Relaxed structures from a DFT study of interstitial Al at the Frank partial of interstitial type in Si (Fd-3m)

They can include metastable forms and reference structures, such as a clean host or a free molecule. Learned potentials proposed many of the starting structures, and made any amorphous part.

The defect in the dipole's cell (AlSi624, charge +1), relaxed in r2SCAN:
625
Lattice="20.0514 -20.3168 -0.0005 20.2121 20.3168 -0.0013 0 0 15.3992" pbc="T T T"
Si 25.358 -12.416 0.024
Si 18.654 -9.762 0.019
Si 14.136 -9.143 0
Si 20.901 -9.024 0.042
Si 14.144 -6.757 0.04
Si 23.35 5.91 0.049
Si 25.574 6.824 0.039
Si 18.804 9.015 0.037
Si 21.05 9.769 0.011
Si 14.338 12.381 0.031
Si 25.372 -10.077 0.065
Si 27.659 -9.562 0.113
Si 27.658 -7.186 0.136
Si 20.919 -6.676 0.083
Si 23.197 -6.004 0.106
Si 16.378 -5.894 0.068
Si 23.234 -3.633 0.146
Si 16.387 -3.517 0.12
Si 11.801 -2.808 0.12
Si 18.666 -2.742 0.132
Si 21.056 2.745 0.114
Si 23.343 3.522 0.091
Si 16.459 3.595 0.138
Si 16.504 5.971 0.1
Si 9.782 6.541 0.135
Si 18.783 6.663 0.074
Si 12.049 7.116 0.123
Si 12.047 9.494 0.112
Si 14.328 10.038 0.064
Si 29.942 -6.675 0.177
Si 25.518 -2.947 0.178
Si 18.713 -0.37 0.195
Si 20.988 0.371 0.198
Si 14.172 2.884 0.168
Si 9.759 4.147 0.178
Si 29.964 -4.315 0.264
Si 25.527 -0.54 0.287
Si 14.176 0.467 0.281
Si 11.912 -0.298 0.428
Si 27.826 0.09 0.481
Si 8.283 -1.334 1.471
Si 31.343 1.351 1.488
Si 5.995 -1.136 1.594
Si 33.637 1.151 1.633
Si 19.704 -19.151 1.749
Si 33.723 -1.115 1.696
Si 5.933 1.124 1.653
Si 3.82 1.95 1.742
Si 37.762 1.98 1.733
Si 22.061 18.351 1.73
Si 17.566 -15.996 1.839
Si 6.378 -4.754 1.838
Si 8.498 -3.627 1.838
Si 35.829 -1.954 1.756
Si 31.213 3.671 1.801
Si 33.329 4.796 1.839
Si 22.117 16.012 1.831
Si 19.91 19.155 1.752
Si 24.115 -16.071 1.87
Si 19.76 -15.209 1.856
Si 26.444 -13.27 1.948
Si 13.1 -13.192 1.86
Si 19.759 -12.878 1.898
Si 15.279 -12.221 1.886
Si 21.993 -12.156 1.921
Si 15.283 -9.865 1.922
Si 10.816 -9.56 1.881
Si 17.511 -9.017 1.946
Si 10.859 -7.181 1.882
Si 33.335 -4.756 1.92
Si 35.623 -4.257 1.883
Si 6.361 4.725 1.9
Si 26.745 6.021 1.932
Si 28.857 7.214 1.855
Si 22.201 9.028 1.937
Si 28.897 9.6 1.873
Si 24.422 9.905 1.916
Si 17.704 12.15 1.921
Si 24.427 12.26 1.882
Si 19.936 12.881 1.895
Si 26.608 13.239 1.86
Si 19.926 15.213 1.854
Si 28.747 -10.471 2.041
Si 22.013 -9.823 1.964
Si 24.289 -9.205 1.991
Si 24.308 -6.844 2.029
Si 17.524 -6.657 1.989
Si 12.982 -6.024 1.968
Si 19.786 -5.889 2.01
Si 12.969 -3.591 2.035
Si 24.483 2.731 2.031
Si 19.898 3.523 2.038
Si 26.736 3.566 1.95
Si 19.928 5.888 2
Si 22.192 6.663 1.973
Si 15.396 6.813 2.023
Si 8.698 7.47 2.047
Si 15.416 9.176 1.99
Si 17.688 9.813 1.959
Si 13.258 13.233 1.961
Si 31.02 -7.565 2.083
Si 26.59 -6.24 2.059
Si 26.621 -3.836 2.098
Si 19.816 -3.526 2.052
Si 22.104 -2.803 2.072
Si 15.231 -2.738 2.051
Si 22.136 -0.426 2.122
Si 17.574 0.416 2.126
Si 17.607 2.792 2.063
Si 10.795 3.144 2.137
Si 13.076 3.785 2.084
Si 13.117 6.188 2.051
Si 10.969 10.387 2.054
Si 28.911 -3.246 2.187
Si 15.306 -0.345 2.179
Si 24.407 0.33 2.171
Si 10.871 0.711 2.429
Si 28.821 -0.829 2.49
Si 8.81 -0.066 3.333
Si 30.849 0.055 3.356
Si 5.012 -1.919 3.541
Si 32.526 -1.598 3.614
Si 2.853 -1.16 3.648
Si 7.13 1.592 3.576
Si 34.628 1.944 3.573
Si 20.722 -18.347 3.683
Si 36.825 -1.146 3.68
Si 2.812 1.151 3.663
Si 36.781 1.168 3.662
Si 29.97 4.173 3.747
Si 18.91 18.35 3.689
Si 20.831 -16.007 3.776
Si 23.049 -15.274 3.798
Si 16.479 -15.222 3.768
Si 23.082 -12.961 3.842
Si 16.442 -12.901 3.805
Si 18.654 -12.099 3.825
Si 11.963 -10.219 3.806
Si 14.124 -9.157 3.848
Si 9.708 -6.529 3.795
Si 5.169 -4.206 3.751
Si 9.724 -4.14 3.784
Si 32.247 -3.891 3.837
Si 7.444 3.871 3.821
Si 34.526 4.239 3.751
Si 29.999 6.569 3.775
Si 32.131 7.734 3.782
Si 25.589 9.182 3.831
Si 27.745 10.26 3.797
Si 21.048 12.11 3.822
Si 27.786 12.626 3.783
Si 16.617 12.948 3.849
Si 23.253 12.935 3.797
Si 16.642 15.263 3.809
Si 23.213 15.253 3.761
Si 18.853 16.007 3.779
Si 25.361 -12.41 3.872
Si 25.377 -10.069 3.913
Si 18.657 -9.76 3.867
Si 20.905 -9.017 3.89
Si 14.139 -6.766 3.889
Si 20.927 -6.667 3.931
Si 16.374 -5.899 3.916
Si 27.9 2.817 3.905
Si 23.322 3.52 3.946
Si 23.346 5.904 3.898
Si 16.505 5.969 3.949
Si 18.783 6.662 3.923
Si 25.584 6.782 3.854
Si 18.803 9.015 3.886
Si 21.049 9.767 3.859
Si 14.329 10.038 3.916
Si 14.342 12.382 3.885
Si 27.663 -9.548 3.96
Si 27.66 -7.168 3.981
Si 29.929 -6.607 4.009
Si 23.206 -5.986 3.954
Si 23.247 -3.61 3.995
Si 16.386 -3.521 3.968
Si 25.534 -2.908 4.026
Si 11.8 -2.81 3.969
Si 18.665 -2.744 3.98
Si 18.717 -0.373 4.041
Si 20.994 0.369 4.038
Si 21.045 2.742 3.969
Si 14.174 2.883 4.017
Si 16.462 3.594 3.987
Si 9.758 4.146 4.027
Si 9.783 6.539 3.986
Si 12.051 7.11 3.978
Si 12.051 9.485 3.97
Si 29.944 -4.216 4.073
Si 25.524 -0.484 4.131
Si 14.176 0.465 4.131
Si 11.912 -0.3 4.278
Si 27.783 0.28 4.293
Si 8.28 -1.335 5.317
Si 31.361 1.352 5.339
Si 5.991 -1.136 5.445
Si 33.718 -1.114 5.542
Si 5.923 1.123 5.506
Si 33.648 1.149 5.476
Si 19.72 -19.151 5.611
Si 35.826 -1.951 5.607
Si 3.807 1.949 5.596
Si 37.785 1.98 5.598
Si 22.064 18.35 5.587
Si 19.916 19.156 5.612
Si 24.117 -16.073 5.719
Si 17.569 -15.995 5.684
Si 19.762 -15.206 5.704
Si 13.091 -13.193 5.701
Si 19.763 -12.875 5.744
Si 15.274 -12.223 5.729
Si 10.814 -9.559 5.728
Si 10.859 -7.181 5.728
Si 6.377 -4.755 5.681
Si 35.62 -4.254 5.73
Si 8.496 -3.627 5.684
Si 31.193 3.661 5.652
Si 6.362 4.725 5.749
Si 33.311 4.796 5.673
Si 28.848 7.229 5.708
Si 28.893 9.61 5.72
Si 24.419 9.909 5.743
Si 24.425 12.263 5.719
Si 19.938 12.88 5.746
Si 26.608 13.238 5.7
Si 19.93 15.212 5.707
Si 22.12 16.01 5.685
Si 26.444 -13.268 5.796
Si 21.996 -12.152 5.768
Si 15.281 -9.866 5.768
Si 22.017 -9.818 5.811
Si 24.292 -9.197 5.838
Si 17.51 -9.017 5.794
Si 17.525 -6.657 5.837
Si 12.982 -6.025 5.815
Si 33.329 -4.745 5.764
Si 26.742 3.606 5.824
Si 19.927 5.888 5.849
Si 26.731 6.055 5.789
Si 22.19 6.664 5.82
Si 22.2 9.029 5.784
Si 15.418 9.176 5.841
Si 17.69 9.81 5.811
Si 17.707 12.146 5.775
Si 13.255 13.243 5.808
Si 28.746 -10.467 5.887
Si 31.01 -7.535 5.911
Si 24.312 -6.835 5.875
Si 26.593 -6.223 5.905
Si 19.787 -5.887 5.858
Si 26.627 -3.815 5.942
Si 12.969 -3.591 5.883
Si 19.818 -3.524 5.901
Si 22.106 -2.798 5.921
Si 15.232 -2.739 5.899
Si 24.482 2.741 5.877
Si 17.605 2.791 5.916
Si 19.894 3.523 5.892
Si 13.076 3.782 5.934
Si 13.118 6.183 5.903
Si 15.397 6.813 5.873
Si 8.698 7.473 5.895
Si 10.964 10.407 5.893
Si 28.903 -3.173 6.015
Si 22.129 -0.42 5.974
Si 15.31 -0.346 6.027
Si 24.393 0.342 6.023
Si 17.579 0.415 5.974
Si 10.794 3.143 5.986
Si 28.801 -0.724 6.316
Si 10.871 0.71 6.277
Si 8.811 -0.068 7.181
Si 30.841 0.092 7.216
Si 5.015 -1.924 7.393
Si 7.133 1.591 7.422
Si 34.618 1.947 7.425
Si 32.508 -1.584 7.459
Si 2.857 -1.161 7.503
Si 36.814 -1.144 7.534
Si 2.808 1.15 7.527
Si 36.773 1.17 7.514
Si 18.902 18.351 7.542
Si 20.715 -18.348 7.551
Si 20.834 -16.008 7.622
Si 23.051 -15.274 7.646
Si 16.478 -15.22 7.608
Si 16.446 -12.898 7.646
Si 7.571 -7.674 7.629
Si 9.708 -6.52 7.64
Si 5.173 -4.212 7.601
Si 9.724 -4.134 7.631
Si 29.977 4.195 7.597
Si 34.522 4.245 7.584
Si 30.002 6.59 7.622
Si 32.137 7.745 7.625
Si 27.74 10.284 7.637
Si 23.26 12.925 7.648
Si 23.217 15.246 7.613
Si 18.851 16.008 7.629
Si 23.081 -12.961 7.69
Si 25.361 -12.41 7.721
Si 18.656 -12.098 7.67
Si 11.964 -10.209 7.653
Si 18.658 -9.758 7.714
Si 14.126 -9.152 7.695
Si 20.905 -9.017 7.738
Si 14.14 -6.762 7.737
Si 32.242 -3.88 7.684
Si 7.444 3.871 7.67
Si 25.556 6.845 7.684
Si 18.804 9.016 7.738
Si 25.576 9.225 7.668
Si 21.051 9.768 7.709
Si 21.051 12.11 7.673
Si 14.339 12.385 7.73
Si 16.615 12.951 7.698
Si 16.638 15.266 7.657
Si 25.376 -10.068 7.759
Si 27.663 -9.548 7.806
Si 27.658 -7.168 7.823
Si 20.927 -6.667 7.779
Si 29.924 -6.596 7.842
Si 23.206 -5.986 7.803
Si 16.375 -5.897 7.764
Si 23.246 -3.61 7.844
Si 16.387 -3.518 7.817
Si 11.8 -2.808 7.816
Si 18.666 -2.743 7.829
Si 21.051 2.745 7.821
Si 27.914 2.831 7.752
Si 23.335 3.526 7.802
Si 16.456 3.595 7.836
Si 23.341 5.915 7.751
Si 16.505 5.97 7.799
Si 9.782 6.54 7.834
Si 18.784 6.664 7.774
Si 12.049 7.115 7.822
Si 12.048 9.492 7.809
Si 14.328 10.04 7.764
Si 29.937 -4.202 7.893
Si 25.532 -2.908 7.874
Si 18.72 -0.371 7.894
Si 20.999 0.37 7.896
Si 14.171 2.882 7.867
Si 9.759 4.146 7.877
Si 25.51 -0.484 7.978
Si 14.177 0.465 7.979
Si 11.913 -0.299 8.126
Si 27.751 0.294 8.166
Si 8.284 -1.335 9.168
Si 31.339 1.382 9.212
Si 5.997 -1.138 9.295
Si 33.628 1.161 9.33
Si 33.693 -1.104 9.394
Si 5.934 1.122 9.355
Si 3.821 1.95 9.444
Si 22.061 18.349 9.437
Si 19.69 -19.152 9.476
Si 17.57 -15.996 9.524
Si 19.764 -15.209 9.549
Si 13.109 -13.171 9.542
Si 6.38 -4.757 9.535
Si 8.499 -3.628 9.535
Si 35.804 -1.945 9.459
Si 37.741 1.979 9.468
Si 31.211 3.709 9.5
Si 33.336 4.818 9.513
Si 28.855 7.274 9.546
Si 22.119 16.008 9.534
Si 19.91 19.155 9.463
Si 24.116 -16.071 9.57
Si 26.444 -13.268 9.645
Si 19.758 -12.878 9.593
Si 15.289 -12.213 9.573
Si 21.993 -12.156 9.617
Si 15.287 -9.856 9.615
Si 10.819 -9.539 9.574
Si 17.515 -9.013 9.641
Si 10.858 -7.166 9.575
Si 33.325 -4.745 9.608
Si 35.616 -4.25 9.577
Si 26.703 3.725 9.561
Si 6.362 4.726 9.599
Si 26.711 6.139 9.601
Si 22.201 9.033 9.637
Si 28.889 9.644 9.561
Si 24.423 9.905 9.605
Si 17.705 12.151 9.626
Si 24.429 12.26 9.577
Si 19.938 12.881 9.596
Si 26.612 13.236 9.555
Si 19.927 15.213 9.558
Si 28.745 -10.467 9.734
Si 22.012 -9.823 9.66
Si 24.289 -9.206 9.686
Si 31.008 -7.539 9.743
Si 24.305 -6.845 9.723
Si 17.526 -6.653 9.685
Si 12.985 -6.017 9.664
Si 19.788 -5.887 9.707
Si 12.97 -3.586 9.731
Si 15.233 -2.736 9.749
Si 24.489 2.744 9.742
Si 19.887 3.525 9.736
Si 19.927 5.889 9.701
Si 13.117 6.188 9.75
Si 22.189 6.67 9.674
Si 15.396 6.814 9.721
Si 8.698 7.473 9.743
Si 15.417 9.177 9.689
Si 17.689 9.814 9.662
Si 10.964 10.405 9.734
Si 13.252 13.243 9.654
Si 26.589 -6.241 9.751
Si 26.619 -3.837 9.786
Si 19.817 -3.523 9.75
Si 22.107 -2.802 9.772
Si 22.139 -0.42 9.834
Si 17.577 0.417 9.824
Si 17.6 2.792 9.762
Si 10.795 3.144 9.836
Si 13.076 3.785 9.783
Si 28.906 -3.215 9.851
Si 15.309 -0.344 9.877
Si 24.415 0.331 9.89
Si 10.873 0.71 10.127
Si 28.763 -0.793 10.172
Si 8.815 -0.069 11.032
Si 30.791 0.063 11.045
Si 5.018 -1.925 11.242
Si 32.476 -1.591 11.308
Si 2.861 -1.162 11.349
Si 7.138 1.591 11.273
Si 34.534 1.953 11.31
Si 20.727 -18.347 11.39
Si 36.801 -1.144 11.383
Si 2.818 1.149 11.368
Si 36.716 1.169 11.393
Si 34.544 4.253 11.42
Si 30.134 4.496 11.444
Si 18.893 18.354 11.392
Si 20.828 -16.007 11.474
Si 23.047 -15.274 11.497
Si 16.497 -15.219 11.452
Si 23.078 -12.962 11.54
Si 16.442 -12.898 11.498
Si 18.652 -12.103 11.521
Si 11.996 -10.136 11.504
Si 14.153 -9.116 11.545
Si 9.711 -6.524 11.495
Si 5.174 -4.212 11.452
Si 9.726 -4.136 11.484
Si 32.245 -3.893 11.535
Si 27.993 3.529 11.469
Si 7.444 3.872 11.52
Si 30.09 6.803 11.469
Si 32.214 7.849 11.473
Si 25.584 9.208 11.534
Si 27.746 10.275 11.5
Si 21.051 12.111 11.524
Si 27.787 12.637 11.484
Si 23.26 12.926 11.501
Si 16.611 12.957 11.549
Si 23.218 15.246 11.463
Si 16.63 15.275 11.509
Si 18.846 16.01 11.479
Si 25.359 -12.413 11.57
Si 25.372 -10.073 11.61
Si 18.651 -9.765 11.564
Si 20.897 -9.031 11.588
Si 14.152 -6.738 11.587
Si 20.911 -6.686 11.63
Si 16.385 -5.885 11.615
Si 23.307 3.534 11.64
Si 23.343 5.918 11.604
Si 16.504 5.971 11.649
Si 18.783 6.663 11.624
Si 25.572 6.817 11.563
Si 18.804 9.015 11.587
Si 21.051 9.769 11.561
Si 14.327 10.039 11.612
Si 14.338 12.383 11.578
Si 27.66 -9.556 11.657
Si 27.654 -7.178 11.674
Si 29.928 -6.631 11.683
Si 23.186 -6.024 11.654
Si 29.944 -4.252 11.731
Si 23.21 -3.66 11.697
Si 16.392 -3.51 11.667
Si 25.491 -3.002 11.729
Si 11.802 -2.808 11.668
Si 18.669 -2.739 11.68
Si 18.718 -0.368 11.742
Si 20.994 0.373 11.744
Si 21.035 2.745 11.662
Si 14.172 2.884 11.717
Si 16.459 3.596 11.687
Si 9.759 4.147 11.727
Si 9.782 6.542 11.683
Si 12.049 7.117 11.671
Si 12.046 9.495 11.657
Si 14.178 0.467 11.83
Si 25.424 -0.612 11.867
Si 11.914 -0.298 11.977
Si 27.712 -0.273 12.211
Si 28.495 1.826 12.887
Si 8.285 -1.337 13.019
Si 31.012 1.409 13.047
Si 5.997 -1.137 13.144
Si 33.643 -1.083 13.241
Si 5.935 1.123 13.203
Si 33.463 1.196 13.205
Si 19.711 -19.152 13.309
Si 35.77 -1.92 13.301
Si 3.822 1.95 13.291
Si 37.769 1.982 13.297
Si 31.29 3.77 13.339
Si 22.066 18.348 13.283
Si 19.916 19.155 13.306
Si 24.115 -16.07 13.419
Si 17.561 -15.994 13.384
Si 19.757 -15.209 13.404
Si 13.12 -13.146 13.404
Si 19.754 -12.88 13.445
Si 15.298 -12.202 13.431
Si 10.823 -9.539 13.434
Si 10.86 -7.166 13.433
Si 6.38 -4.758 13.386
Si 35.603 -4.235 13.429
Si 8.5 -3.629 13.387
Si 6.361 4.726 13.449
Si 33.396 4.846 13.359
Si 28.881 7.28 13.424
Si 28.892 9.647 13.434
Si 24.43 12.257 13.429
Si 19.937 12.881 13.445
Si 26.613 13.234 13.408
Si 19.927 15.213 13.405
Si 22.12 16.008 13.383
Si 26.443 -13.268 13.496
Si 21.989 -12.162 13.469
Si 15.292 -9.848 13.47
Si 22.005 -9.83 13.512
Si 24.282 -9.22 13.54
Si 17.518 -9.01 13.495
Si 17.527 -6.65 13.538
Si 12.986 -6.016 13.518
Si 33.322 -4.756 13.461
Si 24.475 2.74 13.543
Si 26.687 3.735 13.458
Si 26.74 6.146 13.512
Si 22.19 6.669 13.527
Si 22.202 9.032 13.488
Si 15.416 9.177 13.538
Si 17.689 9.812 13.51
Si 24.426 9.901 13.462
Si 17.704 12.149 13.472
Si 13.253 13.233 13.505
Si 28.744 -10.469 13.587
Si 31.009 -7.545 13.603
Si 24.294 -6.864 13.579
Si 26.578 -6.274 13.61
Si 19.788 -5.888 13.56
Si 12.971 -3.585 13.584
Si 19.815 -3.524 13.603
Si 22.103 -2.805 13.624
Si 15.234 -2.735 13.6
Si 17.604 2.793 13.615
Si 19.893 3.524 13.591
Si 13.076 3.785 13.633
Si 19.927 5.889 13.551
Si 13.116 6.189 13.599
Si 15.396 6.814 13.572
Si 8.698 7.471 13.594
Si 10.964 10.401 13.588
Si 26.607 -3.881 13.653
Si 22.123 -0.421 13.684
Si 15.308 -0.343 13.728
Si 24.394 0.33 13.749
Si 17.577 0.418 13.675
Si 10.795 3.144 13.686
Si 28.937 -3.435 13.759
Si 10.873 0.711 13.977
Si 28.831 -1.124 14.137
Si 8.814 -0.068 14.882
Si 30.812 0.01 14.925
Si 5.017 -1.924 15.091
Si 7.137 1.592 15.122
Si 34.567 1.955 15.104
Si 20.73 -18.347 15.235
Si 32.508 -1.615 15.187
Si 2.86 -1.161 15.197
Si 36.805 -1.146 15.219
Si 2.82 1.15 15.215
Si 36.74 1.169 15.197
Si 18.896 18.354 15.23
Si 20.828 -16.007 15.325
Si 23.046 -15.275 15.347
Si 16.484 -15.221 15.319
Si 7.574 -7.676 15.343
Si 9.71 -6.521 15.349
Si 5.173 -4.212 15.302
Si 9.726 -4.135 15.336
Si 30.052 4.248 15.279
Si 34.529 4.251 15.302
Si 30.055 6.613 15.322
Si 32.164 7.769 15.336
Si 23.218 15.246 15.313
Si 18.847 16.01 15.326
Si 23.078 -12.963 15.392
Si 16.443 -12.898 15.356
Si 18.654 -12.101 15.376
Si 11.978 -10.194 15.357
Si 32.249 -3.915 15.393
Al 28.041 2.686 15.377
Si 7.444 3.872 15.37
Si 25.584 9.212 15.396
Si 27.744 10.28 15.362
Si 21.05 12.11 15.373
Si 23.259 12.925 15.351
Si 16.612 12.955 15.393
Si 16.632 15.272 15.35
